Relaxed structures: amorphous SiO2/HfO2 with an oxide layer of 75% Th and 25% Li

Each slab has the added oxide between SiO2 below and HfO2 above. Learned potentials melted, quenched and relaxed it. DFT then relaxed only its middle, for up to 12 steps.

A slab (Hf24Li2O109Si24Th6), relaxed in r2SCAN:
165
Lattice="10.5 0 0 0 10.5 0 0 0 29" pbc="T T F"
O 3.771 7.743 5.191
O 9.585 5.311 5.294
O 9.465 2.635 5.417
O 9.933 0.17 5.469
O 1.26 6.575 5.468
O 5.697 9.625 5.471
O 1.648 9.165 5.569
O 7.476 1.032 5.832
O 9.752 8.157 5.848
Si 2.315 7.725 5.887
Si 10.224 6.617 6.032
O 6.062 6.858 5.962
Si 5.131 8.196 5.978
Si 9.016 1.282 6.185
O 4.958 1.707 6.168
Si 9.757 3.975 6.223
Si 0.182 9.459 6.185
Si 6.038 0.501 6.294
O 5.662 4.224 6.536
O 0.708 3.971 6.94
Si 4.71 3.021 7.106
O 3.136 3.356 7.134
Si 5.891 5.716 7.136
O 8.655 4.036 7.411
O 2.402 7.455 7.497
O 4.741 8.423 7.549
O 9.818 6.382 7.604
O 9.345 1.273 7.806
O 0.458 9.829 7.761
O 6.136 0.165 7.854
Si 1.774 3.389 8.005
O 4.539 5.926 8.028
O 7.151 5.95 8.125
Si 8.667 5.42 8.245
Si 3.788 7.325 8.304
O 1.317 1.88 8.436
Si 0.189 0.711 8.595
O 5.104 2.772 8.65
O 2.046 4.385 9.251
Si 6.168 10.335 9.47
O 9.032 5.075 9.787
O 3.463 7.518 9.839
O 7.489 9.537 10.022
Si 5.784 2.686 10.091
O 10.428 0.655 10.173
O 6.454 1.25 10.186
O 4.88 9.623 10.195
O 6.848 3.845 10.411
Si 1.712 4.469 10.835
Si 8.342 4.128 10.954
Si 3.783 8.638 10.973
O 1.083 3.013 11.123
O 4.627 2.734 11.186
O 9.072 2.687 11.193
O 0.884 5.773 11.21
Si 10.471 1.878 11.343
Li 0.516 9.697 11.264
O 2.461 9.487 11.386
O 9.366 8.747 11.639
Si 7.905 9.441 11.602
O 2.971 4.53 11.905
O 8.428 5.029 12.277
O 4.191 7.729 12.277
O 6.812 8.447 12.32
Si 3.947 3.319 12.492
Th 9.878 6.673 12.542
O 7.828 0.293 12.568
O 0.425 0.979 12.573
O 3.286 2.108 13.31
O 4.714 10 13.479
O 4.791 4.169 13.592
Si 5.864 8.907 13.565
Th 2.449 10.431 13.557
Li 9.877 0.13 13.784
Th 3.623 6.175 13.921
O 0.594 9.222 14.065
Si 7.406 0.658 14.172
O 1.109 6.048 14.17
O 9.082 7.392 14.454
O 6.316 1.782 14.601
O 5.609 7.62 14.55
O 6.954 9.629 14.664
O 8.77 1.145 14.86
O 2.487 4.106 15.14
O 2.876 8.154 15.111
O 10.144 3.989 15.189
Si 1.018 4.778 15.306
Th 4.252 2.584 15.577
O 2.664 0.756 15.661
Hf 7.515 7.235 15.66
Th 0.504 8.022 15.911
O 7.276 5.379 15.973
O 4.444 6.021 16.041
Th 8.214 3.019 16.197
Hf 4.41 8.289 16.424
O 1.087 5.673 16.697
O 5.786 3.605 17.004
O 8.955 7.396 17.049
O 6.267 7.794 17.241
O 0.562 9.707 17.391
O 7.524 1.428 17.558
Hf 5.661 5.479 17.598
O 3.924 9.794 17.601
Hf 2.099 0.583 17.679
O 0.664 1.957 17.73
O 3.577 2.08 17.707
O 3.637 7.363 17.978
O 9.184 3.917 18.075
O 0.602 7.351 18.303
Hf 9.432 5.906 18.401
Hf 2.197 5.979 18.576
O 7.369 5.947 18.681
O 3.938 4.779 18.756
Hf 7.361 0.785 19.34
Hf 0.127 2.915 19.33
O 0.692 4.883 19.294
O 8.698 9.625 19.259
Hf 7.215 8.021 19.364
Hf 0.173 8.934 19.424
O 5.98 9.684 19.396
Hf 3.963 2.896 19.473
Hf 3.928 8.752 19.521
O 2.067 9.855 19.471
O 5.631 1.911 19.931
O 2.116 2.198 19.934
O 9.079 1.795 19.99
O 9.173 7.226 19.963
O 5.431 7.268 19.967
O 2.347 7.248 20.066
O 0.344 3.24 21.615
O 3.85 3.239 21.608
O 7.348 3.24 21.611
O 0.349 8.49 21.625
O 3.851 8.491 21.625
O 7.353 8.493 21.626
O 0.348 0.713 21.812
O 3.849 0.711 21.811
O 7.349 0.712 21.819
O 0.35 5.965 21.812
O 3.85 5.965 21.808
O 7.349 5.967 21.813
Hf 2.099 1.829 22.095
Hf 5.599 1.827 22.096
Hf 9.098 1.83 22.101
Hf 2.1 7.082 22.106
Hf 5.6 7.082 22.105
Hf 9.1 7.083 22.107
Hf 0.349 4.493 23.199
Hf 3.849 4.492 23.193
Hf 7.347 4.491 23.197
Hf 0.349 9.747 23.207
Hf 3.848 9.746 23.208
Hf 7.349 9.744 23.211
O 2.099 0.396 23.629
O 5.596 0.393 23.633
O 9.1 0.395 23.633
O 2.1 3.2 23.564
O 5.598 3.198 23.566
O 9.095 3.2 23.572
O 2.101 5.64 23.626
O 5.597 5.639 23.626
O 9.099 5.64 23.627
O 5.601 8.45 23.581
O 2.099 8.452 23.579
O 9.102 8.452 23.582

A slab (Hf24Li2O109Si24Th6), relaxed in r2SCAN:
165
Lattice="10.5 0 0 0 10.5 0 0 0 29" pbc="T T F"
O 0.125 0.099 5.088
O 0.422 7.996 5.146
O 2.744 9.601 5.295
O 8.546 9.056 5.392
O 8.246 1.367 5.513
Si 1.164 9.407 5.554
O 7.656 3.997 5.697
O 8.871 6.288 5.655
Si 9.131 0.048 5.795
Si 9.46 7.758 5.876
O 4.395 0.877 6.245
O 6.388 6.367 6.232
O 4.925 8.612 6.31
Si 7.702 5.45 6.431
Si 7.792 2.586 6.502
Si 3.871 9.848 6.48
O 3.899 6.18 6.952
Si 5.206 7.167 6.993
O 3.931 3.467 7.056
O 6.352 2.299 7.156
O 1.158 9.436 7.165
Si 4.771 2.083 7.288
O 9.299 10.493 7.424
O 9.624 7.905 7.511
O 8.867 2.793 7.713
Si 3.706 4.853 7.888
O 7.91 5.144 8.037
Si 10.282 9.322 7.972
O 3.472 9.816 8.068
O 2.251 5.004 8.587
O 5.641 7.363 8.558
O 4.45 1.598 8.801
Si 8.786 3.986 8.824
O 4.819 5.014 9.037
O 10.177 4.692 9.132
O 7.793 9.39 9.139
Si 3.574 0.338 9.324
Th 8.08 7.587 9.525
O 0.035 9.284 9.562
O 2.009 0.54 9.71
Si 1.155 4.998 9.782
O 7.922 3.559 10.093
Si 5.207 6.31 10.086
O 1.061 6.567 10.277
Si 1.146 9.975 10.604
O 4.381 0.084 10.706
O 3.734 6.694 10.665
O 5.529 2.546 10.987
O 6.069 5.179 11.027
O 6.192 7.548 10.985
Si 6.661 3.68 11.14
O 1.312 4.146 11.113
O 2.136 8.77 11.066
Si 2.292 7.175 11.239
Si 4.659 1.359 11.702
O 8.521 6.785 11.777
O 0.515 0.194 11.861
Li 2.899 3.826 12.008
O 3.265 1.977 12.24
Si 7.204 7.636 12.345
O 7.344 3.398 12.568
O 7.728 9.132 12.568
O 1.999 6.562 12.688
O 5.579 0.743 12.903
Th 10.302 5.494 12.944
Th 1.31 1.434 13.614
O 9.733 1.925 13.573
O 6.526 7.03 13.646
Th 8.408 0.246 14.01
O 4.218 9.19 14.015
Si 7.448 3.81 14.136
O 1.165 3.941 14.073
Si 5.003 0.078 14.295
O 8.725 4.731 14.283
O 10.431 7.013 14.433
O 5.997 4.622 14.464
Li 2.347 6.564 14.56
O 0.311 10.237 14.666
O 3.974 1.161 14.929
Si 5.949 6.223 14.912
O 7.207 2.523 15.1
O 3.516 4.14 15.059
O 4.431 6.82 15.156
O 6.374 10.427 15.152
Si 3.852 8.373 15.417
Si 1.967 4.037 15.491
O 2.249 8.259 15.553
Hf 0.105 8.521 15.651
O 8.659 9.213 15.708
Th 4.999 2.843 16.027
O 1.785 2.576 16.231
O 6.906 6.257 16.177
O 1.581 5.325 16.395
O 4.618 9.131 16.576
Th 6.821 9.311 17.287
O 5.753 1.242 17.743
O 0.337 8.414 17.666
O 6.018 3.961 17.881
O 3.445 3.949 17.983
O 5.713 7.356 18.03
O 3.213 0.511 18.125
O 8.31 0.663 18.141
O 8.325 7.54 18.071
Hf 2.098 2.236 18.231
O 8.498 4.118 18.168
Hf 7.118 5.897 18.201
Hf 2.078 5.619 18.352
O 2.876 7.524 18.37
O 0.708 0.809 18.482
Hf 7.332 2.401 18.535
Hf 1.918 9.408 18.582
O 0.973 3.727 18.924
O 0.419 6.086 19.345
O 5.704 9.442 19.439
Hf 9.688 7.725 19.516
Hf 4.683 0.635 19.574
Hf 4.574 7.606 19.592
Hf 9.639 0.412 19.669
Hf 4.713 4.065 19.656
Hf 9.753 4.338 19.684
O 5.806 5.744 19.829
O 3.277 2.33 20.044
O 5.956 2.36 20.02
O 0.531 9.286 20.009
O 8.81 2.361 20.084
O 3.274 5.662 20.063
O 8.502 5.934 20.1
O 8.484 9.326 20.13
O 3.286 9.377 20.129
O 4.449 0.592 21.756
O 9.702 0.593 21.768
O 4.449 4.099 21.761
O 9.701 4.095 21.769
O 4.449 7.591 21.758
O 9.702 7.59 21.768
O 1.92 4.095 21.948
O 1.922 0.592 21.954
O 7.174 0.593 21.958
O 7.175 4.093 21.958
O 1.919 7.589 21.954
O 7.173 7.593 21.96
Hf 3.039 2.344 22.236
Hf 8.292 2.343 22.248
Hf 3.04 5.843 22.241
Hf 3.037 9.341 22.238
Hf 8.29 9.343 22.25
Hf 8.291 5.845 22.252
Hf 0.457 0.591 23.349
Hf 5.7 0.592 23.342
Hf 0.458 4.092 23.349
Hf 5.703 4.093 23.346
Hf 5.699 7.592 23.346
Hf 0.455 7.59 23.352
O 4.407 2.344 23.71
O 9.661 2.343 23.723
O 9.659 5.848 23.728
O 4.405 5.851 23.719
O 4.406 9.344 23.711
O 9.662 9.344 23.721
O 1.604 2.345 23.765
O 6.848 2.343 23.77
O 1.604 5.838 23.772
O 6.847 5.841 23.774
O 1.605 9.339 23.771
O 6.848 9.343 23.774

A slab (Hf24Li2O109Si24Th6), relaxed in r2SCAN:
165
Lattice="10.5 0 0 0 10.5 0 0 0 29" pbc="T T F"
O 7.008 1.477 5.409
O 7.602 4.289 5.442
O 7.91 9.407 5.494
O 3.692 1.853 5.609
O 3.615 4.779 5.71
O 8.846 6.849 5.667
O 2.352 7.379 5.785
O 5.194 10.15 5.813
O 0.074 8.82 6.017
O 2.514 9.981 6.111
Si 6.789 10.482 6.053
Si 7.038 2.917 6.179
Si 9.007 8.393 6.22
Si 7.943 5.652 6.314
Si 3.836 0.393 6.363
Si 3.943 3.288 6.364
Si 2.973 6.073 6.532
Si 1.629 8.667 6.505
O 6.534 6.389 6.627
O 5.534 3.272 6.719
O 8.116 2.613 7.345
O 1.665 5.462 7.283
O 4.109 6.675 7.538
O 2.869 3.189 7.593
O 8.678 5.124 7.678
O 6.96 10.434 7.674
O 8.649 8.45 7.818
O 0.127 3.354 7.897
O 3.984 0.674 7.968
Si 5.672 6.67 7.958
Si 1.584 4.051 8.061
O 1.655 8.47 8.132
Si 9.042 3.619 8.193
Si 7.398 9.168 8.594
O 6.181 8.06 8.653
O 5.913 5.393 8.926
Si 3.861 0.454 9.583
O 1.865 4.415 9.628
O 8.786 3.404 9.747
Si 1.894 8.503 9.719
O 2.867 9.743 9.976
O 5.269 10.309 10.02
O 7.732 9.661 10.102
O 8.03 6.218 10.33
O 2.433 7.053 10.268
Si 6.564 5.559 10.407
O 3.524 1.76 10.477
O 0.102 6.081 10.534
O 6.987 1.616 10.603
O 0.562 8.92 10.556
Si 1.669 5.642 10.69
Si 6.594 0.082 10.839
Si 7.814 2.933 10.953
O 6.71 4.121 11.147
O 5.624 6.556 11.257
Si 9.255 6.386 11.352
Li 10.365 1.312 11.809
O 9.139 7.911 11.983
O 8.847 2.567 12.128
O 2.152 5.039 12.108
Si 0.026 8.794 12.079
O 6.331 10.228 12.398
Th 3.393 2.787 12.479
O 9.285 5.416 12.644
Si 5.407 6.842 12.824
O 10.446 10.222 12.81
O 1.066 2.251 12.952
O 0.875 7.769 13.012
O 4.621 8.295 13.027
O 3.725 0.365 13.192
O 5.487 2.665 13.36
Si 5.017 9.899 13.379
O 4.389 5.79 13.452
O 6.838 6.814 13.613
Th 9.836 3.593 13.843
Li 9.736 6.857 13.841
Th 2.597 7.008 14.188
O 7.327 4.254 14.437
Th 1.505 0.414 14.637
O 7.817 1.818 14.641
Si 6.489 2.822 14.594
O 2.939 2.628 14.758
O 5.745 9.849 14.83
Si 7.199 5.835 14.883
O 0.848 5.257 14.972
O 2.49 9.06 14.984
O 8.712 6.204 15.348
Th 7.856 10.268 15.486
O 10.093 9.788 15.638
O 0.316 2.52 15.684
Hf 2.188 4.009 15.895
O 5.789 2.68 16.045
O 3.235 5.758 16.011
O 6.05 5.989 15.969
Th 10.04 5.997 17.274
O 1.211 0.667 17.393
O 0.961 7.746 17.391
O 6.654 10.451 17.364
O 9.056 0.717 17.529
O 3.523 3.88 17.542
O 8.885 3.91 17.502
O 0.993 4.138 17.55
Hf 4.747 5.953 17.462
O 8.815 8.07 17.483
O 3.704 7.834 17.604
O 4.034 0.659 17.748
Hf 10.423 9.476 17.712
Hf 10.354 2.344 17.757
Hf 5.015 2.499 17.855
Hf 5.064 9.31 18.127
O 6.074 7.42 18.192
O 5.949 4.487 18.339
Hf 7.732 0.566 19.12
Hf 2.468 0.687 19.107
O 6.549 2.191 19.105
Hf 7.701 3.982 19.116
Hf 2.297 7.639 19.073
Hf 2.301 4.216 19.214
Hf 7.722 7.844 19.17
O 1.236 2.378 19.294
O 1.141 5.948 19.271
O 1.294 9.451 19.276
O 8.597 5.924 19.371
O 3.712 5.881 19.465
O 9.043 2.352 19.582
O 3.765 2.452 19.634
O 6.481 9.479 19.617
O 9.106 9.463 19.567
O 3.764 9.422 19.654
O 2.607 0.67 21.259
O 7.857 0.653 21.258
O 2.608 4.164 21.252
O 7.857 4.154 21.253
O 2.607 7.672 21.255
O 7.857 7.656 21.256
O 5.136 4.161 21.448
O 5.136 7.664 21.45
O 5.136 0.661 21.451
O 10.386 0.663 21.454
O 10.386 4.161 21.454
O 10.384 7.666 21.455
Hf 4.021 2.412 21.737
Hf 9.272 2.41 21.739
Hf 4.024 5.913 21.733
Hf 9.274 5.91 21.739
Hf 4.02 9.413 21.741
Hf 9.27 9.413 21.742
Hf 1.357 0.666 22.845
Hf 6.606 0.656 22.842
Hf 1.362 4.163 22.84
Hf 6.609 4.156 22.838
Hf 1.359 7.666 22.842
Hf 6.607 7.656 22.841
O 2.655 2.419 23.214
O 7.901 2.404 23.211
O 2.658 5.916 23.206
O 7.906 5.9 23.211
O 2.652 9.417 23.215
O 7.901 9.401 23.216
O 0.211 2.415 23.27
O 5.46 2.409 23.265
O 0.217 5.915 23.265
O 5.464 5.91 23.262
O 0.21 9.418 23.271
O 5.459 9.409 23.269

A slab (Hf24Li2O109Si24Th6), relaxed in r2SCAN:
165
Lattice="10.5 0 0 0 10.5 0 0 0 29" pbc="T T F"
O 0.666 5.363 5.182
O 9.705 2.914 5.264
O 4.953 0.424 5.623
O 2.442 7.147 5.552
O 10.183 0.298 5.691
O 7.594 1.298 5.702
O 0.193 8.203 5.788
O 2.316 9.972 5.789
Si 9.18 1.547 6.041
Si 10.303 4.247 5.998
O 4.221 5.457 6.03
Si 0.956 6.766 6.005
O 5.508 2.968 6.158
Si 6.073 1.426 6.305
O 6.653 5.391 6.295
O 4.506 8.368 6.25
Si 0.749 9.684 6.254
Si 3.874 9.891 6.325
O 9.153 5.271 6.456
Si 3.725 6.947 6.488
Si 5.353 4.503 6.675
O 0.578 3.699 7.319
Si 7.882 5.614 7.301
O 9.308 1.839 7.639
O 0.909 6.389 7.605
O 6.154 0.969 7.87
O 0.769 9.697 7.888
O 3.804 10.355 7.89
O 7.91 7.113 7.951
O 3.369 6.848 8.084
O 5.13 4.514 8.296
Si 10.492 2.656 8.414
O 7.689 4.542 8.522
Li 9.436 7.709 8.56
Si 4.909 0.551 8.839
O 1.204 1.643 8.792
Si 2.011 6.292 8.79
Si 1.126 0.054 9.243
Si 6.268 5.177 9.267
O 5.768 6.75 9.471
O 9.905 3.523 9.63
O 2.177 4.922 9.581
O 5.582 9.66 9.664
O 4.25 1.655 9.812
O 1.698 7.436 9.89
O 2.478 9.935 9.904
Si 5.628 8.139 10.323
O 0.05 10.291 10.464
O 8.689 5.983 10.552
O 6.238 4.521 10.72
Si 2.579 8.529 10.728
Si 9.452 4.534 10.807
O 2.028 2.95 11.117
O 4.118 8.121 11.082
Si 3.439 2.099 11.157
Si 1.883 4.586 11.162
O 0.349 5.012 11.497
O 6.816 7.818 11.488
O 9.416 8.277 11.608
Si 8.307 7.079 11.74
Si 0.092 9.364 11.835
O 6.539 2.151 11.895
O 4.281 3.282 11.921
O 8.681 3.694 11.929
Si 5.853 3.648 11.987
O 1.595 8.704 12.009
O 3.135 0.957 12.232
O 2.66 5.394 12.3
O 6.333 10.11 13.016
O 8.492 6.298 13.144
Si 6.429 1.194 13.192
O 10.415 10.148 13.251
O 6.173 4.487 13.352
O 5.08 1.734 14.014
Th 8.6 4.024 14.046
Th 2.641 2.106 14.136
Hf 5.429 8.621 14.106
O 1.01 3.646 14.175
O 7.568 1.734 14.282
Th 1.718 5.901 14.31
O 4.051 7.133 14.348
O 0.721 7.971 14.606
Si 0.546 9.575 14.687
Li 8.634 7.053 14.922
O 6.615 7.299 14.891
Hf 5.377 5.624 15.044
O 1.929 10.422 15.016
O 3.617 4.52 15.143
O 9.633 5.293 15.515
O 5.031 9.868 15.521
O 6.759 4.151 15.84
O 10.024 9.976 15.886
Th 5.973 1.899 16.038
O 3.522 1.829 16.184
O 1.47 5.682 16.648
O 5.148 5.755 17.127
Th 3.28 10.085 17.074
Hf 10.154 4.875 17.436
Th 3.152 4.432 17.477
O 8.1 0.628 17.722
O 5.237 0.649 17.814
O 1.112 3.345 17.786
O 8.511 3.366 17.763
O 8.352 5.899 17.756
O 1.304 8.901 17.808
Hf 9.882 9.794 17.838
O 5.187 3.199 17.865
O 5.014 8.602 17.921
O 8.275 8.552 17.89
Hf 6.789 4.649 18.038
Hf 6.663 9.822 18.439
O 2.962 0.96 18.931
O 10.333 0.878 18.999
O 3.063 6.23 18.971
O 10.446 6.18 19.013
Hf 8.441 2.057 19.319
Hf 8.445 7.155 19.348
Hf 4.804 7.252 19.344
Hf 1.463 7.558 19.342
Hf 4.86 1.925 19.427
Hf 1.333 2.191 19.421
O 6.521 6.089 19.459
O 6.647 0.804 19.827
O 3.183 3.33 19.799
O 6.763 3.367 19.782
O 10.084 8.603 19.793
O 10.094 3.265 19.934
O 6.704 8.517 19.933
O 3.189 8.584 19.898
O 1.402 2.166 21.508
O 4.905 2.163 21.503
O 8.404 2.167 21.503
O 1.411 7.416 21.49
O 4.905 7.415 21.501
O 8.404 7.417 21.494
O 1.41 4.691 21.692
O 4.908 4.691 21.693
O 8.408 4.694 21.691
O 1.409 9.946 21.687
O 4.91 9.942 21.7
O 8.406 9.944 21.694
Hf 3.159 3.575 21.987
Hf 6.658 3.577 21.982
Hf 10.157 3.579 21.988
Hf 3.157 8.828 21.979
Hf 6.658 8.829 21.984
Hf 10.158 8.832 21.973
Hf 1.407 0.911 23.088
Hf 4.909 0.914 23.089
Hf 8.408 0.916 23.087
Hf 1.411 6.168 23.076
Hf 4.909 6.162 23.084
Hf 8.409 6.167 23.079
O 10.159 7.462 23.444
O 3.157 2.208 23.463
O 6.656 2.208 23.458
O 10.151 2.212 23.465
O 3.16 5.017 23.509
O 6.659 5.016 23.507
O 10.16 5.022 23.506
O 3.152 7.46 23.454
O 6.661 7.457 23.456
O 3.154 10.265 23.508
O 6.66 10.266 23.515
O 10.16 10.268 23.504

A slab (Hf24Li2O109Si24Th6), relaxed in r2SCAN:
165
Lattice="10.5 0 0 0 10.5 0 0 0 30" pbc="T T F"
O 9.567 7.525 5.505
O 6.724 8.22 5.483
O 1.742 6.793 5.96
O 4.538 7.1 6.004
Si 8.147 7.855 6.273
Si 5.357 8.448 6.422
Si 0.199 6.823 6.483
O 7.968 3.675 6.653
O 10.166 5.298 6.732
Si 3.17 6.574 6.733
O 4.016 9.436 6.764
O 6.979 1.038 6.946
O 5.403 3.307 6.933
O 3.407 5.007 6.984
O 7.877 6.436 7.117
O 8.493 9.266 7.055
Si 6.842 2.643 7.281
Si 8.683 5.002 7.339
O 6.141 8.973 7.779
Si 7.304 10.127 7.766
Si 4.506 4.257 7.9
O 0.11 7.643 7.885
O 3.148 7.397 8.137
Si 3.329 9.028 8.212
O 1.824 9.548 8.462
O 5.345 5.358 8.813
O 6.963 2.756 8.891
O 3.683 3.305 8.911
O 8.854 4.557 8.912
Si 0.592 8.653 9.049
O 7.638 0.006 9.293
O 9.391 1.949 9.539
O 4.172 9.455 9.528
O 10.077 9.801 9.532
Si 8.281 3.228 9.737
Si 9.001 0.388 10.027
O 1.081 7.695 10.209
Li 0.65 2.366 10.309
O 2.025 5.17 10.347
Si 3.209 3.964 10.408
Si 5.627 5.666 10.406
O 5.149 7.179 10.501
Si 4.818 8.705 10.797
O 7.152 5.682 11.017
Si 1.057 6.312 11.031
O 4.546 4.628 11.094
O 2.449 2.744 11.166
O 9.996 5.851 11.247
O 8.37 7.965 11.204
O 8.078 3.256 11.3
O 6.144 9.473 11.262
O 8.553 0.082 11.597
Si 8.483 6.41 11.744
O 3.674 8.636 11.919
Si 7.604 9.216 11.883
O 0.147 2.199 12.103
O 1.612 6.924 12.453
Si 1.606 2.684 12.649
O 4.577 1.326 12.653
Li 3.118 0.235 12.926
Si 2.902 7.793 13.066
O 1.578 4.199 13.168
O 8.564 6.406 13.342
Th 8.663 2.43 13.364
O 7.386 8.899 13.447
O 2.119 1.683 13.775
O 2.416 9.133 13.864
O 3.6 6.734 13.996
Si 5.18 1.515 14.065
O 6.451 2.57 14.287
O 9.199 4.136 14.359
Th 0.439 5.599 14.45
O 5.69 0.037 14.636
O 8.359 0.314 14.704
O 0.096 9.375 14.812
Si 7.07 9.773 14.789
Si 1.627 9.029 15.303
O 10.401 1.538 15.41
O 4.26 2.073 15.37
O 5.663 6.793 15.432
Si 9.769 0.073 15.546
Th 7.697 6.525 15.688
O 1.792 7.474 15.72
O 0.927 4.142 16.046
Th 2.011 2.209 16.091
Hf 3.841 6.733 16.069
O 7.247 8.906 16.118
O 9.835 6.251 16.261
O 2.181 10.157 16.32
Hf 5.834 2.994 16.389
O 3.755 4.801 16.628
O 6.936 4.613 16.687
O 6.896 1.526 16.9
O 9.539 10.029 17.02
O 4.009 8.335 17.303
Th 10.499 4.935 18.137
O 5.211 3.294 18.345
O 1.924 3.432 18.294
Th 7.165 10.251 18.258
O 1.738 0.954 18.404
O 8.25 6.346 18.362
Hf 3.236 9.796 18.373
O 4.902 0.468 18.529
O 1.996 6.109 18.478
O 8.655 3.787 18.585
O 5.181 5.989 18.604
O 8.892 1.188 18.714
Hf 3.523 4.676 18.725
Hf 6.892 4.745 18.84
Hf 10.479 10.354 18.818
O 1.357 8.867 18.93
O 9.113 9.087 19.489
O 6.662 8.429 19.63
O 3.585 8.539 19.995
Hf 5.144 1.928 20.072
Hf 1.791 2.229 20.091
Hf 1.839 7.304 20.074
Hf 5.142 7.296 20.127
Hf 8.486 7.357 20.062
Hf 8.758 2.459 20.168
O 0.092 3.424 20.182
O 3.54 3.325 20.275
O 6.847 3.323 20.297
O 10.41 6.445 20.301
O 6.865 0.776 20.484
O 0.094 0.826 20.598
O 3.374 0.804 20.584
O 3.43 5.993 20.567
O 6.908 6.012 20.597
O 1.679 1.954 22.218
O 5.191 1.956 22.215
O 8.684 1.961 22.215
O 1.687 7.204 22.21
O 5.183 7.206 22.213
O 8.683 7.209 22.21
O 1.685 4.675 22.406
O 5.184 4.677 22.403
O 8.684 4.682 22.41
O 1.682 9.927 22.407
O 5.183 9.928 22.412
O 8.683 9.932 22.406
Hf 3.433 0.541 22.698
Hf 6.933 0.547 22.7
Hf 10.433 0.547 22.699
Hf 3.434 5.793 22.693
Hf 6.933 5.795 22.693
Hf 10.435 5.793 22.693
Hf 1.683 3.208 23.801
Hf 5.185 3.209 23.797
Hf 8.683 3.209 23.802
Hf 1.682 8.454 23.796
Hf 5.182 8.456 23.799
Hf 8.682 8.459 23.795
O 3.436 1.912 24.168
O 6.938 1.914 24.175
O 10.431 1.913 24.176
O 3.434 4.354 24.223
O 6.931 4.357 24.222
O 10.435 4.356 24.224
O 3.434 7.16 24.168
O 6.932 7.163 24.167
O 10.435 7.163 24.164
O 3.43 9.603 24.226
O 6.933 9.605 24.225
O 10.431 9.604 24.223

A slab (Hf24Li2O109Si24Th6), relaxed in r2SCAN:
165
Lattice="10.5 0 0 0 10.5 0 0 0 29" pbc="T T F"
O 8.241 4.316 5.13
O 0.232 5.026 5.25
O 5.349 4.508 5.263
O 10.277 2.437 5.652
O 2.716 5.594 5.664
O 0.695 7.567 5.72
Si 9.689 3.949 5.836
Si 6.854 4.629 5.945
O 0.072 10.287 5.898
O 8.18 1.117 6.092
Si 1.188 6.043 6.067
O 2.595 9.152 6.079
Si 3.985 4.705 6.189
O 5.634 1.477 6.312
O 3.477 3.138 6.427
Si 0.996 9.025 6.387
Si 9.772 1.103 6.45
O 6.851 6.189 6.455
O 5.046 8.304 6.892
Si 7.044 1.832 7.007
Si 4.295 1.884 7.124
O 6.988 3.467 7.097
Si 3.743 9.258 7.228
O 3.729 0.395 7.442
O 4.532 5.652 7.439
Si 5.669 6.847 7.394
O 9.613 4.097 7.463
O 0.929 5.877 7.678
O 0.747 9.041 7.997
O 9.845 1.242 8.102
O 7.288 1.22 8.503
O 4.702 2.615 8.509
Si 10.188 5.199 8.502
O 3.22 8.6 8.621
O 8.946 6.193 8.786
O 6.398 7.083 8.819
Si 8.671 1.431 9.29
Si 1.766 8.983 9.27
O 0.38 4.46 9.724
Si 7.713 6.661 9.726
Li 4.226 5.389 9.759
O 2.716 2.387 9.945
O 1.706 10.441 9.928
O 8.482 2.906 9.983
Si 4.342 2.605 10.104
O 8.633 0.297 10.436
O 1.593 7.837 10.4
O 7.94 8.048 10.496
O 7.482 5.369 10.704
Si 1.899 1.284 10.787
O 4.681 3.993 10.824
O 4.938 1.278 10.866
O 0.457 2.03 11.063
Si 0.502 3.705 11.143
Si 8.078 3.917 11.233
Si 8.54 9.363 11.249
O 10.106 9.066 11.38
Si 0.779 8.077 11.823
O 9.582 4.074 11.922
O 1.674 4.215 12.044
O 2.733 0.96 12.121
Si 4.358 0.749 12.324
O 7.206 3.284 12.395
O 0.339 6.756 12.529
Li 3.681 8.267 12.547
O 7.78 9.648 12.614
O 1.773 8.964 12.784
O 4.75 9.774 12.797
O 4.962 6.885 12.96
Th 8.974 1.526 13.441
O 4.864 1.85 13.412
Th 5.116 4.646 13.435
Th 0.646 5.032 13.999
O 10.217 10.283 13.977
Th 6.328 8.315 14.136
O 0.098 2.657 14.231
Si 1.193 9.707 14.178
O 3.109 4.199 14.412
O 2.217 0.391 14.674
O 7.169 1.079 14.651
O 9.109 5.394 14.736
Si 5.739 1.813 14.845
O 6.61 6.067 14.895
O 5.846 3.394 15.107
O 1.462 8.607 15.335
O 8.264 7.816 15.608
Si 8.063 6.179 15.671
O 4.827 8.5 15.718
Th 2.27 2.57 15.816
O 4.751 1.041 15.884
O 0.941 4.448 16.12
Hf 3.22 9.664 16.075
O 8.519 5.803 17.246
O 2.954 0.585 17.467
Th 9.982 8.235 17.483
O 2.891 8.584 17.633
O 0.659 10.092 17.605
O 0.894 2.55 17.692
O 3.52 3.071 17.675
O 8.895 2.783 17.814
O 6.053 2.913 17.838
O 6.033 6.236 17.765
O 8.545 10.091 17.818
Hf 10.274 4.445 17.876
O 0.567 6.355 17.859
O 3.52 6.127 17.978
O 5.548 9.802 18.001
Hf 4.899 1.238 18.1
Hf 4.806 7.84 18.145
Hf 10.013 1.083 18.316
Hf 4.886 4.588 18.305
Hf 2.178 9.844 19.234
Hf 7.502 2.87 19.33
Hf 7.51 6.267 19.282
Hf 2.042 6.479 19.313
Hf 2.241 2.768 19.379
O 1.144 4.5 19.39
Hf 7.26 9.782 19.355
O 6.365 1.119 19.549
O 8.778 7.959 19.491
O 1 8.247 19.482
O 6.285 7.966 19.578
O 1.04 1.05 19.705
O 6.356 4.591 19.705
O 8.913 4.646 19.666
O 3.666 1.135 19.766
O 3.603 8.072 19.834
O 8.812 1.117 19.879
O 3.667 4.364 19.866
O 2.463 2.818 21.444
O 7.713 2.811 21.444
O 2.462 6.313 21.443
O 7.712 6.315 21.443
O 2.461 9.811 21.442
O 7.711 9.814 21.445
O 4.991 2.813 21.642
O 10.243 2.812 21.64
O 4.991 6.314 21.639
O 10.241 6.309 21.64
O 4.992 9.814 21.64
O 10.239 9.811 21.64
Hf 3.879 1.062 21.924
Hf 9.128 1.063 21.926
Hf 3.877 4.564 21.927
Hf 9.127 4.56 21.927
Hf 3.877 8.064 21.926
Hf 9.127 8.06 21.926
Hf 1.215 2.812 23.03
Hf 6.465 2.812 23.03
Hf 1.215 6.31 23.03
Hf 6.463 6.313 23.029
Hf 1.214 9.811 23.027
Hf 6.465 9.813 23.031
O 2.511 1.064 23.395
O 7.762 1.066 23.402
O 2.511 4.566 23.402
O 7.759 4.564 23.398
O 2.512 8.062 23.401
O 7.762 8.063 23.402
O 0.07 1.062 23.453
O 5.319 1.062 23.455
O 0.068 4.561 23.456
O 5.318 4.564 23.454
O 0.07 8.061 23.45
O 5.32 8.065 23.453
